Relaxed crystal structures

NaZn2ScO4 (R-3m), relaxed in HSE06:
{"group": "R-3m", "cell": {"a": 3.193, "c": 32.162}, "sites": [["Sc", "3a", 0, 0, 0], ["Na", "3b", 0, 0, 0.5], ["Zn", "6c", 0, 0, 0.2401], ["O", "6c", 0, 0, 0.3011], ["O", "6c", 0, 0, 0.1168]]}

NaZn3ScO5 (P3m1), relaxed in HSE06:
{"group": "P3m1", "cell": {"a": 3.2, "c": 13.361}, "sites": [["Sc", "1a", 0, 0, 0], ["O", "1b", "1/3", "2/3", 0.0776], ["Zn", "1b", "1/3", "2/3", 0.2246], ["O", "1a", 0, 0, 0.2752], ["Zn", "1a", 0, 0, 0.4229], ["O", "1c", "2/3", "1/3", 0.4795], ["Na", "1b", "1/3", "2/3", 0.5994], ["O", "1a", 0, 0, 0.7196], ["Zn", "1c", "2/3", "1/3", 0.7758], ["O", "1c", "2/3", "1/3", 0.9227]]}

LiZn2ScO4 (R-3m), relaxed in HSE06:
{"group": "R-3m", "cell": {"a": 3.162, "c": 30.632}, "sites": [["Sc", "3a", 0, 0, 0], ["Li", "3b", 0, 0, 0.5], ["Zn", "6c", 0, 0, 0.235], ["O", "6c", 0, 0, 0.2991], ["O", "6c", 0, 0, 0.1236]]}

Rb2ScInO4 (P2/m), relaxed in HSE06:
{"group": "P2/m", "cell": {"a": 5.724, "b": 3.291, "c": 6.694, "beta": 106.78}, "sites": [["Sc", "1a", 0, 0, 0], ["In", "1e", 0.5, 0.5, 0], ["Rb", "1f", 0, 0.5, 0.5], ["Rb", "1g", 0.5, 0, 0.5], ["O", "2m", 0.7298, 0, 0.1718], ["O", "2n", 0.2141, 0.5, 0.1705]]}

LiCdScO3 (Imm2), relaxed in HSE06:
{"group": "Imm2", "cell": {"a": 3.206, "b": 4.221, "c": 10.142}, "sites": [["Sc", "2a", 0, 0, 0], ["Cd", "2a", 0, 0, 0.3098], ["Li", "2a", 0, 0, 0.6201], ["O", "2b", 0, 0.5, 0.6433], ["O", "2b", 0, 0.5, 0.0037], ["O", "2b", 0, 0.5, 0.3655]]}

NaZn2ScO4 (P-3m1), relaxed in HSE06:
{"group": "P-3m1", "cell": {"a": 3.187, "c": 10.749}, "sites": [["Sc", "1a", 0, 0, 0], ["Na", "1b", 0, 0, 0.5], ["Zn", "2d", "1/3", "2/3", 0.2798], ["O", "2d", "1/3", "2/3", 0.0969], ["O", "2d", "1/3", "2/3", 0.6492]]}

NaZn2ScO4 (R3m), relaxed in HSE06:
{"group": "R3m", "cell": {"a": 3.193, "c": 32.134}, "sites": [["Sc", "3a", 0, 0, 0], ["O", "3a", 0, 0, 0.699], ["Zn", "3a", 0, 0, 0.76], ["O", "3a", 0, 0, 0.1146], ["Zn", "3a", 0, 0, 0.1758], ["O", "3a", 0, 0, 0.8663], ["Na", "3a", 0, 0, 0.5825], ["O", "3a", 0, 0, 0.2996]]}
